Relaxed structures: CrRu2Sn

In CrRu2Sn, a fraction x of the Sn atoms was replaced by Be. Every composition used one cell of 16 atoms with 4 of these sites, and the atoms and the lattice relaxed.

CrRu2Sn (Fm-3m), spin-polarized, not the ground state, relaxed in PBEsol (VASP):
{"group": "Fm-3m", "cell": {"a": 6.153}, "sites": [["Cr", "4a", 0, 0, 0], ["Ru", "8c", 0.25, 0.25, 0.25], ["Sn", "4b", 0, 0, 0.5]]}

CrRu2Sn (Fm-3m), spin-polarized, not the ground state, relaxed in LDA (our DFT code):
{"group": "Fm-3m", "cell": {"a": 6.104}, "sites": [["Cr", "4a", 0, 0, 0], ["Ru", "8c", 0.25, 0.25, 0.25], ["Sn", "4b", 0, 0, 0.5]]}

CrRu2Sn (Fm-3m), spin-polarized, not the ground state, relaxed in r2SCAN (our DFT code):
{"group": "Fm-3m", "cell": {"a": 6.19}, "sites": [["Cr", "4a", 0, 0, 0], ["Ru", "8c", 0.25, 0.25, 0.25], ["Sn", "4b", 0, 0, 0.5]]}

Cr4Ru8BeSn3 (Pm-3m), spin-polarized, not the ground state, relaxed in LDA (our DFT code):
{"group": "Pm-3m", "cell": {"a": 6.0}, "sites": [["Be", "1b", 0.5, 0.5, 0.5], ["Cr", "1a", 0, 0, 0], ["Cr", "3c", 0, 0.5, 0.5], ["Ru", "8g", 0.261, 0.261, 0.261], ["Sn", "3d", 0, 0, 0.5]]}

Cr4Ru8BeSn3 (Pm-3m), spin-polarized, not the ground state, relaxed in r2SCAN (our DFT code):
{"group": "Pm-3m", "cell": {"a": 6.1}, "sites": [["Be", "1b", 0.5, 0.5, 0.5], ["Cr", "1a", 0, 0, 0], ["Cr", "3c", 0, 0.5, 0.5], ["Ru", "8g", 0.259, 0.259, 0.259], ["Sn", "3d", 0, 0, 0.5]]}

Cr2Ru4BeSn (P4/mmm), spin-polarized, relaxed in PBEsol (VASP):
{"group": "P4/mmm", "cell": {"a": 4.161, "c": 6.054}, "sites": [["Be", "1b", 0, 0, 0.5], ["Cr", "1a", 0, 0, 0], ["Cr", "1d", 0.5, 0.5, 0.5], ["Ru", "4i", 0, 0.5, 0.2705], ["Sn", "1c", 0.5, 0.5, 0]]}

Cr2Ru4BeSn (P4/mmm), spin-polarized, relaxed in LDA (our DFT code) (doubtful):
{"group": "P4/mmm", "cell": {"a": 4.125, "c": 6.014}, "sites": [["Be", "1b", 0, 0, 0.5], ["Cr", "1a", 0, 0, 0], ["Cr", "1d", 0.5, 0.5, 0.5], ["Ru", "4i", 0, 0.5, 0.2702], ["Sn", "1c", 0.5, 0.5, 0]]}

Cr2Ru4BeSn (P4/mmm), spin-polarized, relaxed in r2SCAN (our DFT code):
{"group": "P4/mmm", "cell": {"a": 4.189, "c": 6.101}, "sites": [["Be", "1b", 0, 0, 0.5], ["Cr", "1a", 0, 0, 0], ["Cr", "1d", 0.5, 0.5, 0.5], ["Ru", "4i", 0, 0.5, 0.2712], ["Sn", "1c", 0.5, 0.5, 0]]}

Cr4Ru8Be3Sn (Pm-3m), spin-polarized, relaxed in LDA (our DFT code):
{"group": "Pm-3m", "cell": {"a": 5.782}, "sites": [["Be", "3c", 0, 0.5, 0.5], ["Cr", "1b", 0.5, 0.5, 0.5], ["Cr", "3d", 0, 0, 0.5], ["Ru", "8g", 0.2584, 0.2584, 0.2584], ["Sn", "1a", 0, 0, 0]]}

Cr4Ru8Be3Sn (Pm-3m), spin-polarized, relaxed in r2SCAN (our DFT code):
{"group": "Pm-3m", "cell": {"a": 5.867}, "sites": [["Be", "3c", 0, 0.5, 0.5], ["Cr", "1b", 0.5, 0.5, 0.5], ["Cr", "3d", 0, 0, 0.5], ["Ru", "8g", 0.259, 0.259, 0.259], ["Sn", "1a", 0, 0, 0]]}

CrRu2Be (Fm-3m), relaxed in PBEsol (VASP):
{"group": "Fm-3m", "cell": {"a": 5.703}, "sites": [["Be", "4b", 0, 0, 0.5], ["Cr", "4a", 0, 0, 0], ["Ru", "8c", 0.25, 0.25, 0.25]]}

CrRu2Be (Fm-3m), relaxed in LDA (our DFT code):
{"group": "Fm-3m", "cell": {"a": 5.662}, "sites": [["Be", "4b", 0, 0, 0.5], ["Cr", "4a", 0, 0, 0], ["Ru", "8c", 0.25, 0.25, 0.25]]}

CrRu2Be (Fm-3m), relaxed in r2SCAN (our DFT code):
{"group": "Fm-3m", "cell": {"a": 5.728}, "sites": [["Be", "4b", 0, 0, 0.5], ["Cr", "4a", 0, 0, 0], ["Ru", "8c", 0.25, 0.25, 0.25]]}
